Relaxed point defects in Pb3Te2Se (P-3m1)

Each is one defect in a periodic cell, named by the atoms that it adds and removes. Nearby atoms may have rearranged, and its site needn't be the most stable one. Unless it was free, the lattice is the bulk crystal's, which may come from another functional.

One interstitial Te atom (Pb27Se9Te19, charge -1, atomic moments summing to 0.6 μB), loosely relaxed in r2SCAN+rVV10:
55
Lattice="6.7598 -3.9028 -11.0144 0 7.8055 -11.0144 6.7598 3.9028 11.0144" pbc="T T T"
Te 5.65 2.874 -17.419
Se 7.455 4.695 -16.403
Pb 4.602 5.054 -15.051
Pb 6.662 1.241 -14.988
Pb 9.33 5.375 -14.537
Te 4.499 2.554 -13.096
Te 6.845 -1.315 -12.958
Te 9.006 2.637 -13.016
Te 2.403 6.516 -13.022
Te 6.817 6.579 -12.966
Te 11.441 6.629 -12.648
Pb 6.69 3.932 -11.195
Te 8.982 5.158 -9.447
Te 6.798 1.438 -9.279
Te 4.495 5.267 -9.164
Pb 6.805 -1.124 -7.336
Pb 4.509 2.613 -7.255
Pb 9.013 2.443 -7.243
Pb 2.217 6.572 -7.222
Pb 6.557 6.597 -7.248
Pb 9.777 5.726 -6.62
Se 4.559 0.055 -5.586
Se 2.317 3.914 -5.6
Se 6.682 3.867 -5.56
Se 9.093 0.107 -5.54
Se 11.428 3.478 -5.521
Se 4.556 7.82 -5.536
Se 8.812 8.206 -5.466
Pb 2.307 1.31 -3.861
Pb 6.746 1.311 -3.885
Pb 4.477 5.178 -3.888
Pb 11.347 1.238 -3.803
Pb 6.758 9.246 -3.777
Pb 8.891 5.134 -3.639
Te 4.547 2.636 -1.955
Te 9.045 2.6 -1.967
Te 6.758 6.509 -1.982
Pb 4.565 0.031 -0.054
Pb 2.283 3.944 -0.078
Pb 4.538 7.797 -0.057
Pb 9.008 7.831 -0.096
Pb 9.048 0.031 0.03
Pb 11.315 3.781 0.001
Pb 6.801 3.92 -0.035
Pb 0.181 0.058 0.052
Te 9.097 5.225 1.736
Te 6.887 9.029 1.719
Te 6.797 1.345 1.885
Te 11.35 1.296 1.89
Te 2.385 1.387 1.898
Te 4.552 5.201 1.859
Pb 9.092 2.671 3.732
Pb 6.859 6.514 3.7
Pb 4.573 2.664 3.828
Se 6.836 3.937 5.461

One interstitial Pb atom (Pb28Se9Te18, charge +4), loosely relaxed in r2SCAN+rVV10:
55
Lattice="6.7598 -3.9028 -11.0144 0 7.8055 -11.0144 6.7598 3.9028 11.0144" pbc="T T T"
Pb 6.77 3.909 -19.057
Se 6.711 3.904 -16.333
Pb 6.781 1.235 -14.875
Pb 4.438 5.246 -14.888
Pb 9.069 5.211 -14.881
Te 4.508 2.603 -12.989
Te 9.02 2.6 -13.004
Te 6.772 6.498 -12.998
Te 6.737 -1.274 -12.922
Te 2.282 6.486 -12.933
Te 11.228 6.5 -12.938
Pb 6.764 3.899 -11.208
Pb 9.01 0.065 -11.071
Pb 2.317 3.847 -11.05
Pb 11.207 3.875 -11.074
Pb 4.598 7.775 -11.069
Pb 4.49 0.101 -11.033
Pb 8.932 7.766 -11.036
Te 6.771 1.378 -9.171
Te 4.577 5.17 -9.179
Te 8.948 5.155 -9.172
Pb 4.51 2.609 -7.214
Pb 9.024 2.599 -7.201
Pb 6.762 6.505 -7.213
Pb 6.757 -0.781 -7.085
Pb 2.696 6.244 -7.098
Pb 10.822 6.246 -7.089
Se 4.497 0.065 -5.494
Se 9.012 0.052 -5.479
Se 2.303 3.878 -5.485
Se 6.771 3.899 -5.525
Se 11.221 3.876 -5.475
Se 4.55 7.774 -5.489
Se 8.954 7.784 -5.495
Pb 2.291 1.337 -3.769
Pb 11.242 1.318 -3.761
Pb 6.773 1.408 -3.764
Pb 4.614 5.148 -3.773
Pb 8.932 5.146 -3.761
Pb 6.755 9.054 -3.774
Te 4.502 2.606 -1.868
Te 9.01 2.603 -1.864
Te 6.754 6.505 -1.862
Pb 6.756 3.905 0.058
Te 2.343 1.338 1.82
Te 11.202 1.35 1.825
Te 6.757 1.301 1.924
Te 4.505 5.205 1.929
Te 9.009 5.207 1.93
Te 6.75 9.015 1.852
Pb 8.953 2.635 3.864
Pb 4.569 2.652 3.879
Pb 6.749 6.417 3.884
Se 6.758 3.899 5.559
Pb 6.769 3.884 10.618

One interstitial Pb atom (Pb28Se9Te18, charge +3, atomic moments summing to 0.7 μB), relaxed in r2SCAN+rVV10:
55
Lattice="6.7598 -3.9028 -11.0144 0 7.8055 -11.0144 6.7598 3.9028 11.0144" pbc="T T T"
Pb 6.78 3.888 -19.072
Se 6.724 3.913 -16.284
Pb 6.768 1.265 -14.864
Pb 4.469 5.231 -14.86
Pb 9.041 5.211 -14.867
Te 4.506 2.592 -12.989
Te 9.015 2.603 -13.011
Te 6.775 6.512 -12.991
Te 6.747 -1.288 -12.92
Te 2.264 6.495 -12.926
Te 11.246 6.503 -12.925
Pb 6.764 3.901 -11.218
Pb 4.482 0.07 -11.033
Pb 2.3 3.845 -11.048
Pb 8.95 7.795 -11.032
Te 6.767 1.382 -9.174
Te 4.58 5.164 -9.182
Te 8.947 5.16 -9.174
Pb 4.509 2.604 -7.21
Pb 9.018 2.6 -7.199
Pb 6.761 6.504 -7.208
Pb 6.757 -0.809 -7.11
Pb 2.683 6.252 -7.116
Pb 10.844 6.259 -7.111
Se 4.509 0.057 -5.49
Se 9.004 0.053 -5.488
Se 2.3 3.889 -5.49
Se 6.764 3.902 -5.525
Se 11.216 3.882 -5.486
Se 4.541 7.77 -5.494
Se 8.966 7.775 -5.492
Pb 2.275 1.324 -3.776
Pb 11.258 1.306 -3.762
Pb 6.773 1.392 -3.773
Pb 4.6 5.155 -3.778
Pb 8.946 5.153 -3.77
Pb 6.752 9.077 -3.776
Te 4.507 2.604 -1.882
Te 9.005 2.607 -1.876
Te 6.76 6.503 -1.878
Pb 2.268 3.964 -0.051
Pb 4.46 7.761 -0.052
Pb 4.582 -0.013 -0.043
Pb 6.759 3.903 0.042
Te 2.415 1.399 1.814
Te 11.122 1.397 1.84
Te 6.745 8.911 1.826
Te 6.756 1.302 1.929
Te 4.504 5.204 1.929
Te 9.007 5.205 1.931
Pb 4.559 2.644 3.871
Pb 8.956 2.635 3.865
Pb 6.75 6.43 3.871
Se 6.757 3.903 5.587
Pb 6.77 3.889 10.662

One interstitial Pb atom (Pb28Se9Te18, charge +1, atomic moments summing to 0.5 μB), loosely relaxed in r2SCAN+rVV10:
55
Lattice="6.7598 -3.9028 -11.0144 0 7.8055 -11.0144 6.7598 3.9028 11.0144" pbc="T T T"
Pb 9.071 5.191 -17.269
Se 6.487 3.762 -16.477
Pb 6.688 1.292 -14.838
Pb 4.433 5.128 -14.847
Pb 8.972 5.215 -14.252
Te 6.772 -1.31 -12.856
Te 9.033 2.53 -12.927
Te 4.48 2.575 -12.927
Te 2.214 6.502 -12.88
Te 6.707 6.534 -12.912
Te 11.326 6.512 -12.922
Pb 6.762 3.884 -11.04
Te 9.009 5.199 -9.261
Te 4.552 5.16 -9.176
Te 6.751 1.32 -9.128
Pb 6.394 -1.1 -7.278
Pb 2.267 6.088 -7.312
Pb 6.818 6.459 -7.269
Pb 4.489 2.609 -7.202
Pb 9.007 2.656 -7.21
Pb 11.21 6.472 -7.204
Se 4.461 0.017 -5.484
Se 8.999 0.304 -5.454
Se 2.24 3.851 -5.476
Se 6.762 3.907 -5.539
Se 11.262 3.9 -5.517
Se 4.763 7.666 -5.528
Se 9.006 7.791 -5.54
Pb 6.781 1.393 -3.827
Pb 11.235 1.36 -3.814
Pb 4.561 5.206 -3.841
Pb 9.009 5.198 -3.83
Pb 6.784 9.061 -3.832
Pb 2.262 1.297 -3.695
Te 4.494 2.642 -1.872
Te 9.011 2.63 -1.909
Te 6.773 6.495 -1.922
Pb 4.493 0.004 -0.054
Pb 0.034 0.011 0.02
Pb 9.026 0.005 -0.024
Pb 2.253 3.866 0.023
Pb 6.766 3.92 -0.017
Pb 11.237 3.912 -0.02
Pb 4.513 7.792 -0.047
Pb 8.999 7.778 -0.02
Te 2.351 1.251 1.735
Te 6.819 1.264 1.836
Te 11.245 1.294 1.888
Te 4.514 5.249 1.887
Te 9.007 5.205 1.918
Te 6.724 9.067 1.885
Pb 4.894 2.79 3.705
Pb 8.991 2.601 3.813
Pb 6.754 6.5 3.828
Se 6.803 3.94 5.551

Pb in place of one Se atom (Pb28Se8Te18, charge -2), relaxed in r2SCAN+rVV10:
54
Lattice="6.7598 -3.9028 -11.0144 0 7.8055 -11.0144 6.7598 3.9028 11.0144" pbc="T T T"
Pb 6.765 3.9 -16.534
Pb 4.552 5.182 -14.855
Pb 6.763 1.355 -14.846
Pb 8.967 5.168 -14.847
Te 6.775 -1.31 -12.908
Te 4.504 2.608 -12.926
Te 9.029 2.587 -12.922
Te 2.244 6.511 -12.911
Te 6.751 6.508 -12.916
Te 11.281 6.498 -12.907
Pb 4.534 0.003 -11.032
Pb 8.995 -0.009 -11.016
Pb 2.272 3.925 -11.026
Pb 6.772 3.9 -10.971
Pb 11.263 3.919 -11.019
Pb 4.495 7.78 -11.022
Pb 9.028 7.783 -11.028
Te 6.755 1.305 -9.138
Te 4.528 5.192 -9.138
Te 9.008 5.204 -9.14
Pb 6.762 -1.356 -7.199
Pb 4.504 2.603 -7.202
Pb 9.012 2.601 -7.198
Pb 2.221 6.523 -7.192
Pb 6.761 6.503 -7.201
Pb 11.317 6.534 -7.198
Se 4.49 0.038 -5.519
Se 9.052 0.053 -5.515
Se 11.236 3.845 -5.516
Se 2.283 3.858 -5.512
Se 6.766 3.898 -5.509
Se 4.558 7.8 -5.511
Se 8.972 7.803 -5.519
Pb 2.264 1.3 -3.828
Pb 6.766 1.271 -3.823
Pb 11.276 1.295 -3.832
Pb 4.502 5.208 -3.817
Pb 9.044 5.213 -3.824
Pb 6.768 9.103 -3.828
Te 4.515 2.598 -1.915
Te 9.015 2.602 -1.922
Te 6.765 6.498 -1.915
Pb 6.766 3.899 -0.01
Te 2.266 1.289 1.894
Te 6.763 1.302 1.898
Te 11.259 1.309 1.892
Te 4.518 5.196 1.901
Te 9.013 5.201 1.898
Te 6.78 9.098 1.883
Pb 4.488 2.585 3.81
Pb 9.026 2.591 3.803
Pb 6.765 6.531 3.809
Se 6.766 3.899 5.492
Pb 6.757 3.902 10.951

Pb in place of one Te atom (Pb28Se9Te17, charge -2), relaxed in r2SCAN+rVV10:
54
Lattice="6.7598 -3.9028 -11.0144 0 7.8055 -11.0144 6.7598 3.9028 11.0144" pbc="T T T"
Se 6.773 3.891 -16.549
Pb 6.767 1.325 -14.844
Pb 4.614 5.261 -14.777
Pb 8.921 5.261 -14.755
Pb 6.751 6.508 -12.951
Te 6.76 -1.299 -12.938
Te 4.497 2.587 -12.929
Te 9.024 2.583 -12.922
Te 2.235 6.506 -12.931
Te 11.284 6.501 -12.921
Pb 6.768 4.062 -11.102
Pb 4.63 7.737 -11.114
Pb 8.874 7.718 -11.104
Pb 2.278 3.925 -11.007
Pb 11.244 3.911 -11
Te 6.762 1.322 -9.122
Te 4.506 5.212 -9.097
Te 9.017 5.2 -9.089
Pb 6.741 -1.294 -7.288
Pb 4.536 2.609 -7.2
Pb 8.966 2.599 -7.187
Pb 2.261 6.544 -7.198
Pb 11.245 6.547 -7.187
Pb 6.752 6.51 -7.132
Se 4.49 0.017 -5.528
Se 9.028 -0.004 -5.525
Se 2.246 3.903 -5.514
Se 6.753 3.908 -5.496
Se 11.274 3.9 -5.509
Se 4.511 7.805 -5.498
Se 9.001 7.808 -5.5
Pb 6.768 1.186 -3.762
Pb 2.274 1.292 -3.835
Pb 11.249 1.282 -3.828
Pb 4.517 5.212 -3.817
Pb 9.021 5.201 -3.803
Pb 6.762 9.098 -3.814
Te 4.497 2.623 -1.917
Te 9.024 2.62 -1.91
Te 6.761 6.504 -1.895
Pb 2.247 3.898 -0.01
Pb 6.754 3.872 0.01
Pb 11.263 3.907 -0.022
Te 2.254 1.3 1.894
Te 6.753 1.301 1.927
Te 11.252 1.291 1.893
Te 4.504 5.202 1.913
Te 9.014 5.207 1.907
Te 6.759 9.111 1.912
Pb 4.475 2.571 3.819
Pb 9.022 2.572 3.816
Pb 6.753 6.506 3.821
Se 6.759 3.91 5.503
Pb 6.759 3.908 11.001

Pb in place of one Te atom (Pb28Se9Te17, charge -1, atomic moments summing to 0.5 μB), relaxed in r2SCAN+rVV10:
54
Lattice="6.7598 -3.9028 -11.0144 0 7.8055 -11.0144 6.7598 3.9028 11.0144" pbc="T T T"
Se 6.773 3.893 -16.556
Pb 4.602 5.264 -14.851
Pb 6.767 1.318 -14.837
Pb 8.922 5.211 -14.793
Te 6.758 -1.301 -12.937
Te 4.508 2.611 -12.928
Te 9.023 2.587 -12.915
Te 2.256 6.507 -12.93
Pb 6.772 6.507 -12.906
Te 11.266 6.501 -12.926
Pb 6.813 3.997 -11.054
Pb 2.271 3.922 -11.007
Pb 11.267 3.91 -11.006
Pb 8.934 7.744 -11.016
Te 6.759 1.334 -9.121
Te 4.518 5.21 -9.098
Te 9.016 5.205 -9.085
Pb 6.753 -1.285 -7.304
Pb 4.504 2.62 -7.212
Pb 8.991 2.596 -7.178
Pb 2.266 6.519 -7.206
Pb 11.259 6.526 -7.184
Pb 6.752 6.496 -7.14
Se 4.494 0.007 -5.535
Se 9.011 0.003 -5.526
Se 2.248 3.903 -5.507
Se 6.741 3.884 -5.495
Se 11.269 3.903 -5.506
Se 4.498 7.813 -5.485
Se 9.012 7.822 -5.499
Pb 6.71 1.204 -3.803
Pb 2.263 1.293 -3.829
Pb 11.25 1.283 -3.822
Pb 4.523 5.218 -3.82
Pb 9.029 5.196 -3.791
Pb 6.761 9.097 -3.813
Te 4.499 2.621 -1.919
Te 9.008 2.596 -1.914
Te 6.761 6.505 -1.895
Pb 4.583 -0.001 -0.077
Pb 2.245 3.898 -0.013
Pb 6.76 3.882 0.007
Pb 11.254 3.908 -0.039
Te 2.259 1.296 1.897
Te 6.751 1.296 1.929
Te 11.255 1.292 1.902
Te 4.5 5.202 1.907
Te 9.01 5.205 1.898
Te 6.758 9.114 1.91
Pb 4.487 2.593 3.823
Pb 8.994 2.591 3.805
Pb 6.754 6.509 3.816
Se 6.757 3.909 5.504
Pb 6.757 3.896 10.986

Te in place of one Pb atom (Pb71Se24Te49, charge +2), relaxed in r2SCAN+rVV10:
144
Lattice="6.7598 11.7083 -11.0144 6.7598 11.7083 11.0144 13.5196 -7.8055 -11.0144" pbc="T T T"
Te 18.116 5.151 -20.2
Pb 18.018 2.591 -18.178
Pb 15.737 6.529 -18.166
Pb 20.29 6.524 -18.177
Se 15.776 3.906 -16.534
Se 18.028 7.802 -16.536
Pb 15.781 1.305 -14.833
Pb 13.526 5.173 -14.833
Pb 18.037 5.196 -14.841
Pb 15.8 9.117 -14.828
Pb 20.278 9.094 -14.833
Te 11.256 6.503 -12.954
Te 13.514 10.415 -12.953
Te 15.766 -1.298 -12.924
Te 13.516 2.598 -12.928
Te 18.028 2.604 -12.929
Te 15.769 6.508 -12.941
Te 20.28 6.505 -12.927
Te 18.031 10.414 -12.927
Te 22.526 10.414 -12.923
Pb 15.786 -3.874 -11.014
Pb 13.524 0.001 -11.005
Pb 18.029 0.008 -11.013
Pb 11.267 3.896 -11.013
Pb 15.778 3.903 -11.017
Pb 20.278 3.904 -11.013
Pb 9.028 7.777 -11.015
Pb 13.525 7.801 -11.015
Pb 18.027 7.802 -11.016
Pb 22.526 7.8 -11.013
Pb 11.297 11.71 -11.013
Pb 15.778 11.71 -11.013
Pb 20.281 11.706 -11.002
Te 6.758 9.224 -9.201
Te 8.905 12.945 -9.209
Te 13.521 -2.595 -9.094
Te 11.268 1.308 -9.096
Te 15.771 1.306 -9.101
Te 9.009 5.207 -9.107
Te 13.518 5.211 -9.112
Te 18.021 5.206 -9.106
Te 11.265 9.107 -9.117
Te 15.763 9.102 -9.113
Te 20.274 9.103 -9.1
Te 13.514 13.008 -9.107
Te 18.021 13.001 -9.098
Te 22.53 13.002 -9.093
Pb 11.267 -1.293 -7.192
Pb 15.785 -1.297 -7.195
Pb 9.028 2.6 -7.184
Pb 13.524 2.621 -7.191
Pb 18.028 2.611 -7.184
Pb 6.762 6.461 -7.158
Pb 11.271 6.509 -7.187
Pb 15.769 6.508 -7.189
Pb 20.273 6.501 -7.183
Pb 9.036 10.394 -7.166
Pb 13.521 10.403 -7.187
Pb 18.012 10.398 -7.191
Pb 22.535 10.401 -7.194
Pb 11.309 14.333 -7.155
Pb 15.783 14.3 -7.186
Pb 20.279 14.311 -7.193
Se 6.758 -3.902 -5.506
Se 9.019 0.017 -5.505
Se 13.576 0.035 -5.477
Se 18.024 0.011 -5.495
Se 11.268 3.911 -5.507
Se 15.78 3.901 -5.49
Se 20.276 3.904 -5.502
Se 6.759 3.966 -5.532
Se 4.516 7.813 -5.521
Se 9.006 7.814 -5.523
Se 13.518 7.806 -5.506
Se 18.03 7.799 -5.49
Se 22.521 7.799 -5.492
Se 20.277 11.646 -5.481
Se 6.761 11.708 -5.51
Se 11.255 11.711 -5.522
Se 15.767 11.702 -5.506
Se 9.012 15.601 -5.517
Se 13.459 15.577 -5.536
Se 18.017 15.596 -5.508
Pb 15.727 1.28 -3.857
Pb 20.274 9.153 -3.856
Pb 6.758 1.302 -3.82
Pb 11.253 1.312 -3.827
Pb 4.502 5.211 -3.819
Pb 9.023 5.214 -3.821
Pb 13.515 5.21 -3.825
Pb 17.999 5.219 -3.846
Pb 6.763 9.112 -3.829
Pb 11.267 9.104 -3.823
Pb 15.765 9.104 -3.825
Pb 9.008 13.001 -3.828
Pb 13.511 12.991 -3.822
Pb 18.007 13.013 -3.829
Pb 11.252 16.91 -3.818
Pb 15.769 16.907 -3.821
Te 4.508 2.612 -1.92
Te 9.016 2.611 -1.914
Te 13.521 2.605 -1.905
Te 6.76 6.509 -1.911
Te 11.274 6.51 -1.9
Te 15.771 6.506 -1.894
Te 9.014 10.407 -1.905
Te 13.52 10.401 -1.9
Te 18.028 10.406 -1.906
Te 11.264 14.309 -1.909
Te 15.767 14.304 -1.916
Te 13.514 18.208 -1.919
Te 18.132 2.668 -1.803
Te 20.279 6.39 -1.812
Te 0.001 0.004 0.002
Pb 6.756 3.906 -0.009
Pb 11.259 3.903 0.001
Pb 15.739 3.902 0
Pb 9.009 7.81 0.003
Pb 13.511 7.812 0.002
Pb 18.008 7.837 0.003
Pb 11.259 11.709 0.005
Pb 15.77 11.716 0
Pb 13.512 15.613 -0.007
Pb 11.25 19.487 0.001
Te 4.51 5.199 1.91
Te 9.007 5.199 1.915
Te 13.523 5.199 1.941
Te 6.758 9.106 1.914
Te 11.27 9.102 1.928
Te 15.781 9.109 1.941
Te 9.01 13.008 1.916
Te 13.521 13.016 1.915
Te 11.271 16.91 1.912
Pb 6.76 6.519 3.82
Pb 11.237 6.496 3.816
Pb 8.999 10.416 3.828
Pb 13.51 10.44 3.819
Pb 11.255 14.308 3.82
Se 9.009 7.81 5.523
Se 11.261 11.706 5.522
Pb 6.747 9.089 7.165
Pb 11.297 9.086 7.156
Pb 9.02 13.022 7.166
Te 8.922 10.461 9.185
